Relaxed crystal structures

HoHfPt6 (P4/mmm), relaxed in r2SCAN:
{"group": "P4/mmm", "cell": {"a": 4.037, "c": 8.09}, "sites": [["Ho", "1a", 0, 0, 0], ["Hf", "1b", 0, 0, 0.5], ["Pt", "1c", 0.5, 0.5, 0], ["Pt", "1d", 0.5, 0.5, 0.5], ["Pt", "4i", 0, 0.5, 0.2582]]}

Ho2PtGe6 (Cmce), relaxed in r2SCAN:
{"group": "Cmce", "cell": {"a": 8.1, "b": 8.018, "c": 21.681}, "sites": [["Ho", "16g", 0.2514, 0.3755, 0.0804], ["Pt", "8f", 0, 0.1262, 0.1408], ["Ge", "16g", 0.2771, 0.1257, 0.1932], ["Ge", "8f", 0, 0.1318, 0.028], ["Ge", "8f", 0, 0.119, 0.4579], ["Ge", "8f", 0, 0.4041, 0.1935], ["Ge", "8f", 0, 0.3472, 0.3072]]}

Hf3PtB4 (P-6m2), relaxed in r2SCAN:
{"group": "P-6m2", "cell": {"a": 3.133, "c": 11.324}, "sites": [["Hf", "1a", 0, 0, 0], ["Hf", "2g", 0, 0, 0.306], ["Pt", "1d", "1/3", "2/3", 0.5], ["B", "2h", "1/3", "2/3", 0.1537], ["B", "2i", "2/3", "1/3", 0.1555]]}

Hf3Pt2B4 (Immm), relaxed in r2SCAN:
{"group": "Immm", "cell": {"a": 3.51, "b": 3.196, "c": 19.787}, "sites": [["Hf", "2a", 0, 0, 0], ["Hf", "4j", 0.5, 0, 0.3609], ["Pt", "4j", 0.5, 0, 0.2094], ["B", "4i", 0, 0, 0.4545], ["B", "4j", 0.5, 0, 0.0907]]}

HfPtB (Pmmm), relaxed in r2SCAN:
{"group": "Pmmm", "cell": {"a": 3.529, "b": 3.225, "c": 14.27}, "sites": [["Hf", "1a", 0, 0, 0], ["Hf", "2r", 0, 0.5, 0.1934], ["Hf", "1d", 0.5, 0, 0.5], ["Pt", "2s", 0.5, 0, 0.2874], ["Pt", "2r", 0, 0.5, 0.3998], ["B", "2t", 0.5, 0.5, 0.0629], ["B", "2s", 0.5, 0, 0.1255]]}

Hf10Pt3B17 (Cmcm), relaxed in r2SCAN:
{"group": "Cmcm", "cell": {"a": 3.496, "b": 119.342, "c": 3.154}, "sites": [["Hf", "4c", 0, 0.4886, 0.25], ["Hf", "4c", 0, 0.5341, 0.25], ["Hf", "4c", 0, 0.4432, 0.25], ["Hf", "4c", 0, 0.5796, 0.25], ["Hf", "4c", 0, 0.3977, 0.25], ["Hf", "4c", 0, 0.625, 0.25], ["Hf", "4c", 0, 0.3523, 0.25], ["Hf", "4c", 0, 0.6705, 0.25], ["Hf", "4c", 0, 0.3064, 0.25], ["Hf", "4c", 0, 0.231, 0.25], ["Pt", "4c", 0, 0.2052, 0.25], ["Pt", "4c", 0, 0.2812, 0.25], ["Pt", "4c", 0, 0.257, 0.25], ["B", "4c", 0, 0.0038, 0.25], ["B", "4c", 0, 0.0189, 0.25], ["B", "4c", 0, 0.9735, 0.25], ["B", "4c", 0, 0.9583, 0.25], ["B", "4c", 0, 0.0492, 0.25], ["B", "4c", 0, 0.0644, 0.25], ["B", "4c", 0, 0.928, 0.25], ["B", "4c", 0, 0.9129, 0.25], ["B", "4c", 0, 0.0947, 0.25], ["B", "4c", 0, 0.1098, 0.25], ["B", "4c", 0, 0.8826, 0.25], ["B", "4c", 0, 0.8674, 0.25], ["B", "4c", 0, 0.1402, 0.25], ["B", "4c", 0, 0.1553, 0.25], ["B", "4c", 0, 0.8371, 0.25], ["B", "4c", 0, 0.8219, 0.25], ["B", "4c", 0, 0.1855, 0.25]]}

Hf10Pt3B17 (Amm2), relaxed in r2SCAN:
{"group": "Amm2", "cell": {"a": 3.158, "b": 3.495, "c": 119.299}, "sites": [["Hf", "2a", 0, 0, 0], ["Hf", "2b", 0.5, 0, 0.0231], ["Hf", "2a", 0, 0, 0.0459], ["Hf", "2b", 0.5, 0, 0.0686], ["Hf", "2a", 0, 0, 0.0914], ["Hf", "2b", 0.5, 0, 0.1141], ["Hf", "2a", 0, 0, 0.1369], ["Hf", "2b", 0.5, 0, 0.1597], ["Hf", "2a", 0, 0, 0.1827], ["Hf", "2b", 0.5, 0, 0.7198], ["Hf", "2a", 0, 0, 0.7428], ["Hf", "2b", 0.5, 0, 0.7656], ["Hf", "2a", 0, 0, 0.7884], ["Hf", "2b", 0.5, 0, 0.8111], ["Hf", "2a", 0, 0, 0.8338], ["Hf", "2b", 0.5, 0, 0.8566], ["Hf", "2a", 0, 0, 0.8793], ["Hf", "2b", 0.5, 0, 0.9021], ["Hf", "2a", 0, 0, 0.9252], ["Hf", "2b", 0.5, 0, 0.4626], ["Pt", "2b", 0.5, 0, 0.6945], ["Pt", "2a", 0, 0, 0.208], ["Pt", "2b", 0.5, 0, 0.4368], ["Pt", "2a", 0, 0, 0.9505], ["Pt", "2a", 0, 0, 0.9747], ["Pt", "2b", 0.5, 0, 0.4884], ["B", "2b", 0.5, 0, 0.5081], ["B", "2a", 0, 0, 0.5155], ["B", "2a", 0, 0, 0.5307], ["B", "2b", 0.5, 0, 0.5383], ["B", "2b", 0.5, 0, 0.5535], ["B", "2a", 0, 0, 0.561], ["B", "2a", 0, 0, 0.5762], ["B", "2b", 0.5, 0, 0.5838], ["B", "2b", 0.5, 0, 0.5989], ["B", "2a", 0, 0, 0.6065], ["B", "2a", 0, 0, 0.6217], ["B", "2b", 0.5, 0, 0.6293], ["B", "2b", 0.5, 0, 0.6444], ["B", "2a", 0, 0, 0.652], ["B", "2a", 0, 0, 0.6672], ["B", "2b", 0.5, 0, 0.6747], ["B", "2a", 0, 0, 0.2278], ["B", "2b", 0.5, 0, 0.2353], ["B", "2b", 0.5, 0, 0.2504], ["B", "2a", 0, 0, 0.258], ["B", "2a", 0, 0, 0.2732], ["B", "2b", 0.5, 0, 0.2808], ["B", "2b", 0.5, 0, 0.2959], ["B", "2a", 0, 0, 0.3035], ["B", "2a", 0, 0, 0.3187], ["B", "2b", 0.5, 0, 0.3263], ["B", "2b", 0.5, 0, 0.3414], ["B", "2a", 0, 0, 0.349], ["B", "2a", 0, 0, 0.3642], ["B", "2b", 0.5, 0, 0.3718], ["B", "2b", 0.5, 0, 0.3869], ["B", "2a", 0, 0, 0.3945], ["B", "2a", 0, 0, 0.4097], ["B", "2b", 0.5, 0, 0.4171]]}

Hf10Pt3B17 (P-3m1), relaxed in r2SCAN:
{"group": "P-3m1", "cell": {"a": 3.144, "c": 77.821}, "sites": [["Hf", "2c", 0, 0, 0.0223], ["Hf", "2c", 0, 0, 0.067], ["Hf", "2c", 0, 0, 0.1117], ["Hf", "2c", 0, 0, 0.1564], ["Hf", "2c", 0, 0, 0.201], ["Hf", "2c", 0, 0, 0.2457], ["Hf", "2c", 0, 0, 0.2903], ["Hf", "2c", 0, 0, 0.335], ["Hf", "2c", 0, 0, 0.3794], ["Hf", "2c", 0, 0, 0.4604], ["Pt", "2d", "1/3", "2/3", 0.4063], ["Pt", "2d", "1/3", "2/3", 0.5645], ["Pt", "2d", "1/3", "2/3", 0.4853], ["B", "2d", "1/3", "2/3", 0], ["B", "2d", "1/3", "2/3", 0.0447], ["B", "2d", "1/3", "2/3", 0.9553], ["B", "2d", "1/3", "2/3", 0.0894], ["B", "2d", "1/3", "2/3", 0.9106], ["B", "2d", "1/3", "2/3", 0.134], ["B", "2d", "1/3", "2/3", 0.866], ["B", "2d", "1/3", "2/3", 0.1787], ["B", "2d", "1/3", "2/3", 0.8213], ["B", "2d", "1/3", "2/3", 0.2234], ["B", "2d", "1/3", "2/3", 0.7766], ["B", "2d", "1/3", "2/3", 0.268], ["B", "2d", "1/3", "2/3", 0.732], ["B", "2d", "1/3", "2/3", 0.3127], ["B", "2d", "1/3", "2/3", 0.6873], ["B", "2d", "1/3", "2/3", 0.3573], ["B", "2d", "1/3", "2/3", 0.6424]]}
